Relaxed structures from a DFT study of these cases:
- a C dangling bond (backed by three Si) with added F near the interface of SiO2 on 4H-SiC(11-20)
- a C dangling bond (backed by three Si) near the interface of SiO2 on 4H-SiC(11-20)

They can include metastable forms and reference structures, such as a clean host or a free molecule. Learned potentials proposed many of the starting structures, and made any amorphous part.

A periodic cell (C80FH4O57Si106, net moment 1 μB), relaxed in r2SCAN:
248
Lattice="10.6618 0 0 0 10.0772 0 0.455 0.5969 26.1351" pbc="T T T"
C 8.099 2.12 0.508
Si 2.801 0.164 0.604
C 2.82 2.086 0.572
C 4.548 7.085 0.645
Si 6.34 7.631 0.649
C 6.415 9.526 0.602
Si 8.116 0.218 0.7
Si 4.567 5.196 0.705
C 10.046 7.229 0.726
C 1.083 9.522 0.74
Si 1.016 2.642 0.758
Si 6.326 2.731 0.756
C 0.929 4.537 0.763
C 6.333 4.603 0.801
Si 9.916 5.359 0.77
Si 1.171 7.677 0.871
Si 5.444 0.158 2.148
Si 9.017 2.737 2.124
Si 0.123 0.179 2.211
C 5.458 2.046 2.245
C 0.115 2.062 2.248
Si 3.694 2.677 2.173
C 3.681 4.56 2.225
C 7.266 7.115 2.206
Si 3.715 7.721 2.235
Si 9.043 7.778 2.22
C 3.671 9.625 2.174
C 9.011 9.666 2.213
C 9.023 4.628 2.254
Si 1.907 5.17 2.273
Si 7.245 5.231 2.294
C 1.979 7.04 2.351
Si 2.799 0.174 3.728
Si 8.126 0.202 3.746
C 2.791 2.067 3.725
C 8.129 2.095 3.707
C 1.026 9.615 3.747
C 6.355 9.624 3.709
Si 1.009 2.686 3.781
Si 6.347 2.69 3.772
C 1.013 4.568 3.803
C 6.345 4.58 3.8
Si 4.574 5.209 3.769
Si 9.907 5.22 3.793
C 4.608 7.108 3.757
C 9.912 7.121 3.768
Si 1.034 7.726 3.804
Si 6.374 7.74 3.751
Si 0.135 0.17 5.298
Si 5.461 0.173 5.273
C 0.123 2.06 5.309
C 5.461 2.068 5.307
Si 3.681 2.695 5.28
Si 9.015 2.699 5.28
C 3.685 4.583 5.304
C 9.014 4.586 5.319
Si 1.909 5.21 5.325
Si 7.239 5.218 5.323
C 1.918 7.106 5.322
C 7.25 7.112 5.294
Si 3.697 7.732 5.295
Si 9.018 7.741 5.302
C 3.686 9.621 5.262
C 9.014 9.631 5.284
Si 2.806 0.19 6.809
Si 8.128 0.177 6.826
C 2.79 2.081 6.818
C 8.127 2.073 6.829
Si 1.012 2.692 6.843
Si 6.351 2.698 6.846
Si 4.577 5.217 6.844
Si 9.908 5.216 6.85
C 4.589 7.105 6.821
C 9.903 7.112 6.836
Si 1.02 7.724 6.846
Si 6.357 7.735 6.833
C 1.021 9.623 6.843
C 6.362 9.623 6.813
C 1.013 4.565 6.851
C 6.354 4.585 6.858
C 1.879 7.053 8.334
C 3.728 9.683 8.297
Si 10.773 0.192 8.385
C 5.472 2.08 8.392
C 10.786 2.083 8.393
Si 3.682 2.692 8.367
Si 9.015 2.699 8.376
C 3.692 4.577 8.385
C 9.021 4.585 8.39
Si 1.905 5.198 8.382
Si 7.247 5.218 8.389
C 7.256 7.11 8.37
Si 3.697 7.734 8.367
Si 9.026 7.736 8.38
C 9.003 9.625 8.37
Si 5.475 10.266 8.357
C 2.789 2.081 9.907
C 8.132 2.065 9.929
Si 1.011 2.698 9.946
Si 6.36 2.693 9.929
C 1.027 4.579 9.948
C 6.378 4.565 9.938
Si 4.602 5.197 9.923
Si 9.916 5.219 9.922
C 4.66 7.05 9.907
C 9.907 7.107 9.925
Si 1.028 7.735 9.934
Si 6.381 7.724 9.916
F 2.809 8.405 9.931
C 6.346 9.623 9.924
C 0.93 9.69 9.938
Si 8.124 10.246 9.921
Si 2.793 10.258 9.924
Si 3.668 2.688 11.433
Si 3.706 7.722 11.442
C 5.457 2.08 11.487
C 10.772 2.096 11.536
Si 9.004 2.702 11.465
C 3.702 4.565 11.475
C 9.037 4.584 11.469
Si 1.922 5.201 11.499
Si 7.263 5.214 11.464
C 1.894 7.054 11.537
C 7.288 7.107 11.46
Si 9.056 7.739 11.471
C 8.998 9.626 11.474
Si 5.462 10.266 11.483
Si 10.768 10.277 11.487
C 3.725 9.673 11.561
C 2.736 2.053 12.937
C 4.658 7.042 12.934
C 8.081 2.045 13.019
Si 6.335 2.702 13.017
C 6.382 4.572 13.036
Si 4.602 5.172 13.009
Si 9.954 5.236 12.986
C 9.948 7.118 13.03
Si 1.071 7.742 13.039
Si 6.392 7.736 12.969
C 1.004 9.627 13.027
C 6.326 9.63 13.017
Si 8.098 10.223 13.012
Si 2.776 10.255 13.033
Si 1.009 2.734 13.084
C 1.079 4.612 13.081
Si 3.548 2.622 14.448
Si 3.872 7.679 14.43
Si 8.975 2.736 14.463
C 9.043 4.613 14.499
Si 7.297 5.3 14.511
C 7.265 7.157 14.526
C 3.714 9.542 14.544
C 8.998 9.558 14.497
Si 10.708 10.216 14.531
C 5.359 2.032 14.615
C 10.719 2.033 14.609
C 3.731 4.508 14.608
Si 1.989 5.336 14.617
C 2.084 7.222 14.568
Si 9.024 7.703 14.552
Si 5.483 10.205 14.605
H 8.511 9.942 15.402
H 2.886 2.094 15.659
O 4.765 7.257 15.773
O 5.499 2.693 15.871
O 6.446 4.988 15.879
O 0.968 5.064 15.854
Si 10.02 5.316 15.94
O 9.706 6.926 15.879
O 0.584 9.484 15.891
O 3.087 9.476 15.867
O 6.213 9.455 15.872
O 8.447 2.343 15.984
O 0.335 2.434 16.013
Si 4.983 4.309 16.001
Si 6.307 7.805 16.001
Si 1.792 8.412 15.999
Si 9.68 2.804 16.965
O 9.603 4.424 17.242
O 4.349 4.597 17.439
O 1.651 7.599 17.375
O 6.953 7.461 17.451
O 9.672 2.053 18.359
Si 7.173 8.112 18.934
Si 4.551 4.267 19.004
Si 1.73 7.786 18.975
O 8.614 8.868 18.979
O 5.861 9.046 19.145
O 3.312 8.02 19.229
O 3.997 2.798 19.289
O 6.12 4.311 19.358
O 0.638 8.919 19.374
O 3.713 10.418 19.621
Si 9.31 2.102 19.931
O 3.745 5.312 19.905
O 1.395 6.465 19.857
Si 4.413 9.011 19.86
Si 9.836 9.201 20.015
Si 3.296 1.73 20.248
O 1.705 1.98 20.245
O 7.757 2.436 20.166
O 7.202 7.076 20.165
O 9.686 0.652 20.487
O 10.166 3.201 20.741
Si 6.872 3.686 20.654
Si 2.465 5.693 20.81
Si 0.99 2.964 21.312
O 7.744 4.851 21.334
O 1.753 4.383 21.409
O 9.72 8.378 21.389
O 4.611 8.634 21.416
Si 7.179 6.334 21.603
O 5.789 3.245 21.744
O 3.71 1.771 21.805
O 3.021 6.604 22.032
O 5.657 6.336 22.168
Si 4.418 7.356 22.39
Si 4.995 2.201 22.667
O 1.011 2.282 22.789
O 8.111 6.986 22.75
Si 8.986 8.341 22.822
O 5.904 0.92 22.971
O 7.99 9.572 23.119
Si 7.195 0.66 23.912
O 8.077 2.027 23.913
O 4.423 7.89 23.907
O 4.534 2.897 24.035
O 10.04 3.772 24.034
O 10.136 8.277 23.961
Si 0.856 3.128 24.159
O 2.222 4.018 24.327
O 7.59 4.562 24.422
Si 8.642 3.304 24.735
Si 3.635 3.67 25.116
Si 3.963 8.356 25.372
Si 10.3 8.984 25.398
O 6.473 10.473 25.367
O 4.315 5.1 25.517
Si 7.765 5.798 25.492
O 7.447 7.423 25.452
O 0.965 9.96 25.513
O 3.869 9.996 25.462
O 9.145 10.119 25.51
O 0.754 2.453 25.63
H 6.012 2.887 25.728
O 9.375 5.654 25.666
O 2.471 7.749 25.686
H 1.91 5.532 26.028

A periodic cell (C80FH4O57Si106, net moment 1 μB), relaxed in r2SCAN:
248
Lattice="10.6618 0 0 0 10.0772 0 0.455 0.5969 26.1351" pbc="T T T"
C 8.124 2.101 0.503
Si 2.826 0.142 0.573
C 2.841 2.065 0.564
C 4.575 7.063 0.627
Si 6.367 7.61 0.635
C 6.442 9.506 0.585
Si 8.143 0.199 0.687
Si 6.351 2.711 0.746
Si 4.592 5.174 0.692
C 10.072 7.207 0.719
C 1.108 9.5 0.727
Si 1.038 2.621 0.753
C 0.952 4.517 0.762
C 6.357 4.583 0.793
Si 9.941 5.338 0.766
Si 1.196 7.655 0.864
Si 5.474 0.135 2.124
Si 9.041 2.716 2.119
C 3.701 9.6 2.131
Si 0.147 0.158 2.198
C 0.139 2.042 2.246
C 5.482 2.023 2.236
Si 3.717 2.654 2.16
C 3.704 4.536 2.213
C 7.295 7.092 2.194
Si 3.743 7.696 2.211
Si 9.07 7.757 2.212
C 9.038 9.645 2.203
C 9.048 4.607 2.251
Si 1.931 5.149 2.27
Si 7.269 5.209 2.286
C 2.005 7.02 2.349
Si 2.824 0.15 3.666
Si 8.159 0.182 3.734
C 2.812 2.041 3.714
C 8.156 2.075 3.706
C 4.638 7.074 3.731
Si 6.407 7.713 3.735
C 1.052 9.597 3.738
C 6.391 9.599 3.685
Si 1.031 2.667 3.779
Si 6.372 2.666 3.763
C 1.036 4.549 3.803
C 6.37 4.555 3.794
Si 4.598 5.176 3.755
Si 9.93 5.2 3.791
C 9.94 7.102 3.765
Si 1.059 7.707 3.802
Si 5.5 0.152 5.232
C 3.728 9.584 5.165
Si 0.164 0.161 5.295
C 5.482 2.043 5.297
C 0.149 2.051 5.318
Si 3.702 2.662 5.272
Si 9.035 2.684 5.283
C 3.699 4.543 5.291
C 9.04 4.571 5.321
Si 1.927 5.188 5.33
Si 7.263 5.19 5.32
C 1.941 7.088 5.334
C 7.285 7.087 5.282
Si 3.726 7.69 5.253
Si 9.053 7.723 5.3
C 9.051 9.615 5.278
Si 2.832 10.227 6.656
Si 8.168 0.166 6.817
C 2.813 2.033 6.827
C 8.142 2.058 6.831
Si 6.364 2.672 6.845
Si 4.599 5.15 6.824
C 4.636 7.021 6.76
Si 6.393 7.703 6.811
C 6.405 9.597 6.772
Si 1.028 2.677 6.867
C 1.036 4.571 6.871
C 6.375 4.552 6.856
Si 9.92 5.208 6.862
C 9.928 7.108 6.853
Si 1.047 7.729 6.864
C 1.056 9.618 6.853
C 3.942 9.444 7.949
Si 3.759 7.601 8.278
Si 5.574 10.253 8.328
C 5.462 2.055 8.395
C 10.795 2.081 8.419
Si 3.67 2.658 8.401
Si 9.014 2.696 8.392
C 3.691 4.564 8.388
C 9.02 4.586 8.395
Si 1.913 5.218 8.412
Si 7.244 5.21 8.397
C 1.939 7.128 8.402
C 7.248 7.109 8.375
Si 9.027 7.743 8.391
C 9.009 9.632 8.382
Si 10.793 10.26 8.424
F 2.957 9.783 9.041
C 8.112 2.086 9.938
C 6.348 4.592 9.94
Si 4.573 5.219 9.938
Si 9.891 5.24 9.938
C 4.575 7.125 9.891
C 9.899 7.125 9.935
Si 6.354 7.745 9.917
C 6.324 9.636 9.925
Si 8.113 10.267 9.944
C 2.752 2.149 9.979
Si 6.333 2.702 9.954
Si 0.975 2.754 9.986
C 1.007 4.628 9.957
Si 1.009 7.764 9.956
C 0.843 9.632 10.034
Si 2.43 0.406 10.527
Si 3.681 7.75 11.447
C 5.422 2.102 11.501
Si 8.971 2.728 11.493
Si 3.653 2.756 11.496
C 3.684 4.622 11.492
C 9.008 4.613 11.473
Si 7.232 5.238 11.482
Si 1.908 5.254 11.504
C 1.905 7.145 11.485
C 7.249 7.133 11.455
Si 9.021 7.768 11.481
C 8.937 9.652 11.512
Si 5.408 10.284 11.487
C 10.734 2.128 11.553
C 3.668 9.62 11.59
Si 10.708 10.302 11.569
C 4.62 7.079 12.926
C 2.715 2.088 12.976
C 8.055 2.082 13.027
C 6.354 4.606 13.04
Si 4.579 5.21 13.04
Si 9.925 5.266 12.993
C 9.923 7.146 13.024
Si 1.041 7.782 13.05
Si 6.352 7.78 12.971
C 6.266 9.669 13.028
Si 8.036 10.26 13.039
Si 6.305 2.722 13.068
Si 0.991 2.764 13.105
C 1.059 4.662 13.076
C 0.945 9.646 13.097
Si 2.712 10.279 13.093
Si 3.826 7.725 14.431
Si 3.546 2.642 14.497
Si 8.947 2.764 14.475
C 9.014 4.644 14.502
Si 7.266 5.336 14.516
C 7.236 7.193 14.513
C 8.948 9.593 14.523
C 5.332 2.077 14.6
C 10.691 2.068 14.631
C 3.706 4.545 14.626
Si 1.969 5.366 14.631
C 2.045 7.242 14.565
Si 8.992 7.737 14.553
C 3.675 9.565 14.578
Si 10.658 10.244 14.588
Si 5.41 10.256 14.627
H 8.443 9.95 15.427
H 2.856 2.131 15.697
O 4.739 7.281 15.754
O 5.454 2.739 15.911
O 6.422 5.046 15.886
O 0.934 5.083 15.854
Si 9.989 5.346 15.943
O 9.675 6.956 15.877
O 0.539 9.499 15.94
O 3.051 9.469 15.92
O 6.176 9.491 15.872
O 8.415 2.38 15.997
O 0.305 2.471 16.037
Si 4.972 4.333 16.019
Si 6.273 7.842 15.989
Si 1.752 8.423 16.014
Si 9.647 2.842 16.978
O 9.568 4.463 17.252
O 6.933 7.493 17.436
O 1.619 7.575 17.373
O 4.341 4.653 17.459
O 9.648 2.086 18.37
Si 7.167 8.127 18.919
Si 4.549 4.262 19.003
Si 1.729 7.767 18.968
O 8.614 8.874 18.97
O 3.318 7.991 19.212
O 5.858 9.061 19.154
O 4.023 2.775 19.261
O 6.119 4.308 19.364
O 0.647 8.91 19.374
O 3.667 10.396 19.607
Si 4.399 9.004 19.845
Si 9.301 2.098 19.942
O 3.734 5.267 19.942
O 1.394 6.453 19.862
Si 9.842 9.196 20.002
O 7.206 7.08 20.144
Si 3.298 1.726 20.223
O 1.712 2.01 20.231
O 7.747 2.419 20.192
O 9.695 0.646 20.478
Si 6.87 3.683 20.656
O 10.155 3.187 20.769
Si 2.453 5.681 20.825
Si 0.987 2.962 21.318
O 7.751 4.85 21.322
O 1.721 4.392 21.446
O 9.727 8.369 21.376
O 4.592 8.633 21.406
Si 7.183 6.334 21.578
O 3.726 1.759 21.779
O 5.794 3.256 21.761
O 3.016 6.6 22.04
O 5.66 6.333 22.139
Si 4.419 7.347 22.371
Si 5.002 2.186 22.651
O 8.111 6.979 22.736
O 1.031 2.257 22.788
Si 8.997 8.326 22.807
O 5.919 0.909 22.954
O 8.008 9.56 23.113
Si 7.207 0.647 23.895
O 8.095 2.009 23.908
O 4.448 7.867 23.895
O 4.537 2.857 24.033
O 10.062 3.753 24.032
O 10.147 8.251 23.951
Si 0.876 3.106 24.154
O 2.237 4.002 24.329
O 7.612 4.543 24.415
Si 8.663 3.285 24.725
Si 3.652 3.648 25.106
O 7.475 7.402 25.442
Si 3.985 8.334 25.353
Si 10.323 8.959 25.384
O 3.884 9.974 25.43
O 6.493 10.453 25.355
O 4.34 5.075 25.506
Si 7.791 5.778 25.482
O 0.991 9.933 25.501
O 9.176 10.1 25.502
O 0.774 2.431 25.628
H 6.035 2.866 25.719
O 9.4 5.632 25.664
O 2.498 7.723 25.683
H 1.935 5.511 26.027

A periodic cell (C80FH4O57Si106, net moment 1 μB), relaxed in r2SCAN:
248
Lattice="10.6618 0 0 0 10.0772 0 0.455 0.5969 26.1351" pbc="T T T"
C 8.098 2.121 0.505
Si 2.801 0.165 0.605
C 2.819 2.087 0.574
C 4.547 7.085 0.647
Si 6.339 7.63 0.648
C 6.415 9.526 0.599
Si 8.115 0.218 0.697
Si 4.566 5.197 0.706
C 10.045 7.23 0.718
C 1.08 9.523 0.731
Si 1.015 2.644 0.758
Si 6.324 2.731 0.754
C 0.928 4.54 0.763
C 6.331 4.603 0.799
Si 9.915 5.36 0.767
Si 1.169 7.678 0.869
Si 5.445 0.158 2.147
Si 9.015 2.736 2.121
Si 0.122 0.179 2.201
C 5.456 2.046 2.244
C 0.115 2.064 2.248
Si 3.692 2.677 2.175
C 3.679 4.561 2.227
C 7.266 7.115 2.204
Si 3.713 7.722 2.237
Si 9.043 7.779 2.213
C 3.671 9.626 2.178
C 9.011 9.665 2.209
C 9.022 4.627 2.25
Si 1.906 5.174 2.274
Si 7.244 5.231 2.293
C 1.977 7.043 2.351
Si 2.797 0.175 3.734
Si 8.128 0.198 3.746
C 2.79 2.069 3.731
C 8.128 2.09 3.701
Si 6.372 7.739 3.749
C 1.024 9.618 3.731
C 6.356 9.623 3.707
Si 1.007 2.693 3.782
Si 6.348 2.688 3.769
C 1.013 4.572 3.804
C 6.343 4.579 3.799
Si 4.573 5.209 3.769
Si 9.904 5.221 3.791
C 4.606 7.107 3.759
C 9.91 7.122 3.756
Si 1.032 7.728 3.809
Si 0.14 0.192 5.279
Si 5.464 0.173 5.269
C 0.122 2.079 5.31
C 5.464 2.067 5.305
Si 3.685 2.695 5.284
Si 9.01 2.7 5.272
C 3.687 4.583 5.308
C 9.008 4.572 5.309
Si 1.91 5.215 5.328
Si 7.238 5.215 5.322
C 1.925 7.104 5.325
C 7.241 7.111 5.29
Si 3.697 7.732 5.298
Si 9.014 7.732 5.294
C 3.697 9.621 5.271
C 9.013 9.633 5.29
Si 2.814 0.189 6.816
Si 8.109 0.194 6.833
C 2.809 2.081 6.832
C 8.124 2.085 6.825
Si 6.35 2.696 6.845
Si 4.578 5.215 6.847
Si 9.899 5.202 6.839
C 4.591 7.108 6.831
C 9.878 7.059 6.785
Si 6.361 7.735 6.835
C 6.339 9.623 6.818
C 1.065 9.684 6.766
Si 1.019 2.694 6.855
C 1.025 4.578 6.866
C 6.353 4.582 6.861
Si 1.032 7.738 6.859
C 5.472 2.064 8.396
C 10.792 2.088 8.41
Si 3.696 2.691 8.373
Si 9.014 2.697 8.382
C 3.709 4.565 8.393
C 9.019 4.58 8.397
Si 1.932 5.198 8.403
Si 7.245 5.219 8.392
C 1.992 7.054 8.401
C 7.236 7.107 8.381
Si 3.713 7.723 8.379
Si 9.023 7.737 8.39
F 10.806 8.404 8.401
C 3.685 9.62 8.38
C 8.93 9.685 8.382
Si 5.462 10.246 8.379
Si 10.796 10.264 8.396
C 2.804 2.075 9.91
C 8.122 2.079 9.945
Si 6.35 2.696 9.938
C 6.364 4.58 9.945
Si 4.588 5.212 9.928
Si 9.909 5.198 9.944
C 4.602 7.103 9.918
Si 1.036 7.739 9.947
Si 6.373 7.732 9.925
C 6.34 9.621 9.936
Si 2.81 10.263 9.943
Si 8.111 10.265 9.932
Si 1.017 2.696 9.954
C 1.036 4.578 9.957
C 9.887 7.051 9.996
C 1.06 9.694 10.024
Si 3.673 2.692 11.437
Si 3.708 7.717 11.445
C 5.45 2.068 11.496
C 10.773 2.096 11.541
Si 9 2.696 11.482
C 3.703 4.569 11.476
C 9.031 4.567 11.487
Si 1.932 5.22 11.489
Si 7.262 5.211 11.474
C 1.939 7.107 11.49
C 7.276 7.107 11.466
Si 9.05 7.729 11.491
C 3.695 9.608 11.483
C 9.014 9.626 11.472
Si 5.451 10.25 11.476
Si 10.798 10.279 11.515
C 2.743 2.039 12.929
C 4.652 7.042 12.926
C 8.082 2.041 13.027
Si 6.333 2.694 13.036
C 6.381 4.57 13.04
Si 4.602 5.167 13.015
Si 9.953 5.235 12.991
C 9.958 7.118 13.042
Si 1.079 7.749 13.033
Si 6.388 7.737 12.975
C 6.317 9.629 13.012
Si 2.773 10.235 13.008
Si 8.098 10.222 13.01
Si 1.018 2.738 13.081
C 1.088 4.629 13.072
C 1.006 9.626 13.055
Si 3.866 7.68 14.425
Si 3.557 2.609 14.45
Si 8.978 2.734 14.468
C 9.043 4.612 14.505
Si 7.296 5.3 14.516
C 7.267 7.159 14.526
C 3.725 9.532 14.511
C 8.995 9.56 14.501
C 5.358 2.034 14.607
C 10.726 2.04 14.613
C 3.729 4.503 14.607
Si 1.992 5.336 14.62
C 2.082 7.218 14.561
Si 9.029 7.704 14.562
Si 5.472 10.212 14.605
Si 10.707 10.219 14.551
H 8.501 9.941 15.402
H 2.877 2.089 15.653
O 4.762 7.26 15.764
O 3.065 9.494 15.828
O 5.493 2.695 15.882
O 6.442 4.997 15.882
O 0.966 5.062 15.852
Si 10.019 5.316 15.946
O 9.7 6.925 15.894
O 0.565 9.476 15.912
O 6.208 9.458 15.868
O 8.453 2.341 15.989
O 0.341 2.438 16.019
Si 4.985 4.299 16.005
Si 6.303 7.809 15.999
Si 1.788 8.415 15.99
Si 9.684 2.804 16.971
O 9.606 4.423 17.25
O 4.349 4.606 17.439
O 6.946 7.465 17.45
O 1.669 7.599 17.367
O 9.678 2.051 18.363
Si 7.171 8.115 18.932
Si 4.552 4.269 19.002
Si 1.736 7.785 18.967
O 8.614 8.868 18.975
O 5.863 9.052 19.148
O 3.316 8.023 19.231
O 3.993 2.802 19.287
O 6.122 4.306 19.355
O 0.638 8.915 19.364
O 3.713 10.421 19.621
O 1.4 6.463 19.849
Si 9.312 2.099 19.934
O 3.752 5.313 19.91
Si 4.415 9.015 19.863
Si 9.838 9.198 20.009
Si 3.295 1.733 20.247
O 1.703 1.98 20.245
O 7.759 2.434 20.168
O 7.2 7.077 20.162
O 9.688 0.648 20.487
O 10.165 3.199 20.746
Si 6.873 3.684 20.653
Si 2.467 5.694 20.808
Si 0.991 2.966 21.313
O 7.743 4.851 21.332
O 1.753 4.386 21.407
O 9.721 8.373 21.383
O 4.611 8.637 21.419
Si 7.177 6.334 21.6
O 5.789 3.246 21.744
O 3.709 1.775 21.804
O 3.019 6.608 22.031
O 5.656 6.337 22.167
Si 4.417 7.357 22.39
Si 4.994 2.203 22.666
O 8.109 6.987 22.747
O 1.013 2.284 22.79
Si 8.985 8.342 22.815
O 5.902 0.921 22.97
O 7.99 9.573 23.114
Si 7.194 0.66 23.908
O 8.077 2.027 23.909
O 4.423 7.89 23.908
O 4.533 2.898 24.035
O 10.039 3.772 24.033
O 10.136 8.278 23.955
Si 0.855 3.13 24.159
O 2.221 4.019 24.329
O 7.588 4.562 24.42
Si 8.64 3.304 24.732
Si 3.635 3.67 25.116
Si 3.963 8.356 25.372
Si 10.302 8.985 25.391
O 6.475 10.472 25.364
O 4.313 5.101 25.518
Si 7.763 5.798 25.49
O 7.444 7.422 25.451
O 0.969 9.961 25.504
O 3.872 9.996 25.466
O 9.148 10.12 25.508
O 0.753 2.454 25.63
H 6.009 2.885 25.727
O 9.373 5.654 25.663
O 2.471 7.749 25.686
H 1.911 5.534 26.029

A periodic cell (C80FH4O57Si106, charge -1), relaxed in r2SCAN:
248
Lattice="10.6618 0 0 0 10.0772 0 0.455 0.5969 26.1351" pbc="T T T"
C 8.119 2.102 0.5
Si 2.822 0.142 0.587
C 2.835 2.065 0.568
C 4.57 7.063 0.63
Si 6.362 7.61 0.637
C 6.437 9.506 0.584
Si 8.138 0.198 0.687
Si 6.345 2.711 0.749
Si 4.587 5.174 0.698
C 10.068 7.208 0.716
C 1.104 9.5 0.726
Si 1.033 2.621 0.757
C 0.948 4.517 0.76
C 6.352 4.583 0.793
Si 9.936 5.339 0.768
Si 1.192 7.655 0.865
Si 5.469 0.135 2.128
Si 9.035 2.717 2.122
C 3.697 9.601 2.146
Si 0.145 0.157 2.198
C 0.133 2.042 2.245
C 5.477 2.023 2.233
Si 3.711 2.654 2.169
C 3.699 4.537 2.215
C 9.043 4.607 2.249
C 7.29 7.092 2.192
Si 3.739 7.697 2.22
Si 9.066 7.758 2.213
C 9.034 9.645 2.197
Si 1.927 5.149 2.273
Si 7.264 5.209 2.289
C 2.001 7.02 2.346
Si 2.822 0.15 3.693
Si 8.154 0.182 3.733
C 2.807 2.042 3.718
C 8.149 2.076 3.701
C 4.632 7.078 3.736
Si 6.401 7.714 3.739
C 1.052 9.596 3.729
C 6.384 9.6 3.679
Si 1.026 2.668 3.783
Si 6.365 2.666 3.766
C 1.032 4.55 3.801
C 6.364 4.555 3.792
Si 4.591 5.179 3.763
Si 9.926 5.201 3.793
C 9.937 7.102 3.759
Si 1.056 7.707 3.804
Si 5.497 0.15 5.237
C 3.72 9.589 5.209
Si 0.163 0.162 5.284
C 5.475 2.042 5.294
C 0.142 2.052 5.311
Si 3.694 2.663 5.283
Si 9.031 2.686 5.283
C 3.694 4.546 5.293
C 9.035 4.571 5.316
Si 1.921 5.19 5.333
Si 7.259 5.19 5.321
C 1.935 7.088 5.33
C 7.283 7.083 5.275
Si 3.719 7.696 5.269
Si 9.05 7.724 5.299
C 9.056 9.616 5.26
Si 2.797 0.165 6.718
C 6.444 9.592 6.735
Si 8.183 0.167 6.806
C 2.799 2.046 6.83
C 8.139 2.06 6.822
Si 6.358 2.671 6.846
Si 4.593 5.158 6.834
C 4.629 7.033 6.768
C 9.922 7.107 6.846
Si 6.394 7.703 6.809
C 1.038 9.618 6.826
Si 1.017 2.678 6.87
C 1.028 4.569 6.865
C 6.369 4.553 6.851
Si 9.914 5.209 6.864
Si 1.038 7.73 6.867
C 3.922 9.451 7.965
Si 3.736 7.615 8.293
Si 5.607 10.227 8.27
C 5.456 2.036 8.38
C 10.787 2.073 8.412
Si 3.662 2.655 8.413
Si 9.011 2.691 8.392
C 3.691 4.562 8.386
C 9.015 4.583 8.389
Si 1.912 5.21 8.409
Si 7.239 5.21 8.398
C 1.936 7.106 8.385
C 7.246 7.108 8.37
Si 9.028 7.747 8.391
C 9.008 9.633 8.368
Si 10.797 10.242 8.4
F 3.543 9.926 9.338
C 8.107 2.083 9.931
Si 6.325 2.687 9.947
C 6.34 4.586 9.934
Si 4.567 5.222 9.94
Si 9.886 5.241 9.935
C 4.567 7.127 9.893
C 9.897 7.119 9.927
Si 1.012 7.75 9.927
Si 6.347 7.75 9.915
C 0.91 9.586 9.923
C 6.328 9.635 9.902
Si 8.122 10.261 9.938
C 2.731 2.159 9.978
Si 0.969 2.756 9.987
C 0.999 4.63 9.95
Si 2.388 0.415 10.595
C 7.249 7.134 11.447
C 5.414 2.091 11.494
C 10.724 2.14 11.546
Si 3.639 2.747 11.493
Si 8.967 2.724 11.488
C 3.68 4.617 11.492
C 9 4.611 11.467
Si 7.228 5.238 11.475
Si 1.904 5.254 11.5
C 1.9 7.141 11.478
Si 3.679 7.758 11.461
Si 9.029 7.778 11.47
C 8.989 9.659 11.489
Si 5.402 10.264 11.488
Si 10.836 10.315 11.532
C 3.674 9.605 11.662
C 4.62 7.069 12.932
C 2.707 2.09 12.987
C 8.052 2.076 13.02
C 6.352 4.598 13.036
Si 4.576 5.205 13.039
Si 9.92 5.262 12.983
C 9.918 7.139 13.017
Si 1.034 7.777 13.047
Si 6.35 7.78 12.961
C 6.288 9.667 13.023
Si 8.063 10.252 13.014
Si 6.3 2.711 13.057
Si 0.985 2.76 13.099
C 1.054 4.66 13.074
C 0.932 9.622 13.128
Si 2.682 10.28 13.092
Si 3.824 7.729 14.43
Si 3.541 2.637 14.498
Si 8.943 2.755 14.465
C 9.011 4.636 14.497
Si 7.264 5.331 14.508
C 7.236 7.188 14.507
Si 8.991 7.734 14.54
C 8.944 9.587 14.521
C 5.329 2.073 14.594
C 10.683 2.057 14.63
C 3.705 4.54 14.628
Si 1.967 5.363 14.626
C 2.044 7.236 14.567
C 3.668 9.569 14.588
Si 5.41 10.25 14.615
Si 10.651 10.23 14.593
H 8.414 9.943 15.411
H 2.864 2.132 15.71
O 4.739 7.275 15.756
O 5.464 2.738 15.906
O 6.424 5.046 15.885
O 0.931 5.078 15.853
Si 9.986 5.343 15.931
O 9.671 6.952 15.871
O 3.065 9.449 15.95
O 6.176 9.487 15.869
O 8.406 2.38 15.994
O 0.298 2.47 16.04
Si 4.974 4.33 16.006
Si 6.271 7.839 15.975
Si 1.752 8.423 16.01
O 0.542 9.506 15.96
Si 9.639 2.846 16.966
O 9.564 4.466 17.248
O 6.928 7.494 17.433
O 1.612 7.567 17.374
O 4.348 4.648 17.456
O 9.632 2.096 18.367
Si 7.164 8.128 18.909
Si 4.553 4.261 18.995
Si 1.726 7.765 18.96
O 8.611 8.878 18.972
O 3.315 7.988 19.216
O 5.857 9.064 19.16
O 4.031 2.773 19.266
O 6.12 4.31 19.371
O 0.648 8.911 19.377
O 3.662 10.395 19.611
Si 4.396 9.003 19.843
Si 9.298 2.103 19.937
O 3.734 5.262 19.94
O 1.393 6.455 19.864
Si 9.842 9.2 19.997
O 7.205 7.082 20.14
Si 3.299 1.727 20.222
O 1.714 2.016 20.232
O 7.745 2.419 20.21
O 9.698 0.651 20.474
Si 6.868 3.686 20.663
O 10.154 3.191 20.767
Si 2.455 5.683 20.821
Si 0.986 2.966 21.317
O 7.75 4.855 21.326
O 1.721 4.396 21.446
O 9.728 8.376 21.375
O 4.588 8.636 21.407
Si 7.182 6.341 21.575
O 3.726 1.761 21.78
O 5.79 3.264 21.77
O 3.019 6.598 22.039
O 5.661 6.341 22.141
Si 4.417 7.352 22.373
Si 5 2.19 22.655
O 8.111 6.986 22.731
O 1.028 2.261 22.787
Si 8.997 8.333 22.805
O 5.919 0.913 22.952
O 8.007 9.566 23.107
Si 7.207 0.651 23.895
O 8.093 2.014 23.904
O 4.442 7.874 23.896
O 10.145 8.257 23.948
O 4.531 2.855 24.037
O 10.059 3.754 24.031
Si 0.874 3.108 24.155
O 2.236 4.002 24.328
O 7.61 4.547 24.413
Si 8.66 3.288 24.729
Si 3.648 3.647 25.114
O 7.468 7.402 25.44
Si 3.982 8.336 25.36
Si 10.32 8.962 25.386
O 3.885 9.976 25.442
O 6.492 10.453 25.35
O 4.337 5.075 25.508
Si 7.785 5.779 25.486
O 0.988 9.936 25.497
O 9.17 10.102 25.497
O 0.772 2.433 25.626
H 6.033 2.869 25.717
O 9.395 5.633 25.662
O 2.493 7.726 25.68
H 1.93 5.511 26.026
